Relaxed structures: P63/mmc Ru(10-10) on I4/m Ti5Se4(110)

4 cells of Ru(10-10) on 2 of Ti5Se4(110), with [2-423] along [001]; the film is strained by +2.7% and +0.6% in the plane and −0.9% along its normal. The learned potential PET-MAD placed the film on the substrate, for up to three pairs of terminations. DFT then relaxed up to 6 Å on each side of the interface, with the rest of the substrate held and the rest of the film rigid, and the same atoms of each slab alone.

The interface (Ru40Se16Ti20), relaxed in r2SCAN+rVV10:
76
Lattice="-6.9694 0 0 1.7423 -6.8293 0 0 0 36" pbc="T T F"
Se -5.228 -5.372 6.53
Se -1.743 -5.372 6.53
Ti -5.229 -0.408 6.834
Ti -1.744 -0.408 6.834
Se -3.485 -2.242 7.277
Se -0.001 -2.242 7.277
Ti -3.485 -4.584 8.302
Ti 0 -4.584 8.302
Ti -5.226 -6.817 8.807
Ti -1.741 -6.817 8.807
Ti -5.227 -2.189 9.211
Ti -1.743 -2.189 9.211
Se -5.228 -4.556 10.232
Se -1.744 -4.556 10.232
Ti -3.485 -6.383 10.965
Ti 0 -6.383 10.965
Se -3.485 -1.47 11.02
Se 0 -1.47 11.02
Se -3.484 -5.337 13.315
Se 0.005 -5.313 13.316
Ti -3.468 -0.406 13.367
Ti -0.008 -0.41 13.385
Se -5.222 -2.198 14.103
Se -1.735 -2.225 14.101
Ti -5.178 -4.582 15.115
Ti -1.786 -4.603 15.109
Ti 0.056 -6.8 15.548
Ti -3.524 -6.773 15.602
Ti -3.486 -2.188 15.997
Ti 0.019 -2.164 16.019
Se 0.011 -4.546 16.944
Se -3.466 -4.51 17.106
Se -1.769 -1.477 17.741
Ti -1.72 -6.333 17.761
Se -5.201 -1.419 17.844
Ti -5.252 -6.194 18.067
Ru -0.105 -1.689 19.648
Ru -2.733 -5.083 19.664
Ru -4.827 -3.463 19.712
Ru -2.197 -0.002 19.784
Ru -0.27 -4.285 20.428
Ru -4.63 -0.852 20.401
Ru -5.058 -5.97 20.51
Ru -2.453 -2.595 20.47
Ru -1.607 -5.975 21.946
Ru -5.939 -2.556 21.928
Ru -3.768 -4.266 22
Ru -1.109 -0.886 22.009
Ru 0.779 -5.11 22.718
Ru -1.347 -3.446 22.69
Ru -3.549 -1.695 22.688
Ru -5.69 -0.024 22.728
Ru -2.666 -5.125 24.29
Ru -4.844 -3.416 24.278
Ru -0.053 -1.721 24.277
Ru -2.241 -0.009 24.283
Ru -5.065 -5.982 25.023
Ru -0.273 -4.274 25.023
Ru -2.451 -2.567 25.023
Ru -4.629 -0.86 25.023
Ru -1.579 -5.982 26.611
Ru -3.757 -4.274 26.611
Ru -5.935 -2.567 26.611
Ru -1.143 -0.86 26.611
Ru 0.82 -5.126 27.364
Ru -1.358 -3.419 27.364
Ru -3.536 -1.712 27.364
Ru -5.714 -0.004 27.364
Ru -2.667 -5.125 28.884
Ru -4.844 -3.417 28.884
Ru -0.053 -1.71 28.884
Ru -2.231 -0.003 28.884
Ru -5.062 -5.982 29.52
Ru -0.27 -4.275 29.52
Ru -2.448 -2.567 29.52
Ru -4.626 -0.86 29.52

The strained slab of P63/mmc Ru(10-10) alone (Ru40), relaxed in r2SCAN+rVV10:
40
Lattice="-6.9694 0 0 1.7423 -6.8293 0 0 0 23.04" pbc="T T F"
Ru -0.479 -6.821 6.648
Ru -2.657 -5.114 6.648
Ru -4.835 -3.407 6.648
Ru -0.043 -1.699 6.648
Ru -5.053 -5.966 7.289
Ru -0.261 -4.259 7.289
Ru -2.439 -2.552 7.289
Ru -4.617 -0.844 7.289
Ru -1.568 -5.967 8.821
Ru -3.746 -4.26 8.821
Ru -5.924 -2.553 8.821
Ru -1.132 -0.845 8.821
Ru -3.964 -6.821 9.563
Ru 0.828 -5.114 9.563
Ru -1.35 -3.406 9.563
Ru -3.528 -1.699 9.563
Ru -0.479 -6.821 11.154
Ru -2.657 -5.113 11.154
Ru -4.835 -3.406 11.154
Ru -0.044 -1.699 11.154
Ru -5.053 -5.967 11.882
Ru -0.262 -4.26 11.882
Ru -2.44 -2.553 11.882
Ru -4.618 -0.845 11.882
Ru -1.568 -5.967 13.47
Ru -3.746 -4.26 13.47
Ru -5.923 -2.553 13.47
Ru -1.132 -0.845 13.47
Ru -3.96 -6.819 14.223
Ru 0.831 -5.112 14.223
Ru -1.347 -3.405 14.223
Ru -3.525 -1.697 14.223
Ru -0.477 -6.817 15.743
Ru -2.655 -5.11 15.743
Ru -4.833 -3.403 15.743
Ru -0.042 -1.696 15.743
Ru -5.051 -5.968 16.379
Ru -0.259 -4.26 16.379
Ru -2.437 -2.553 16.379
Ru -4.615 -0.846 16.379
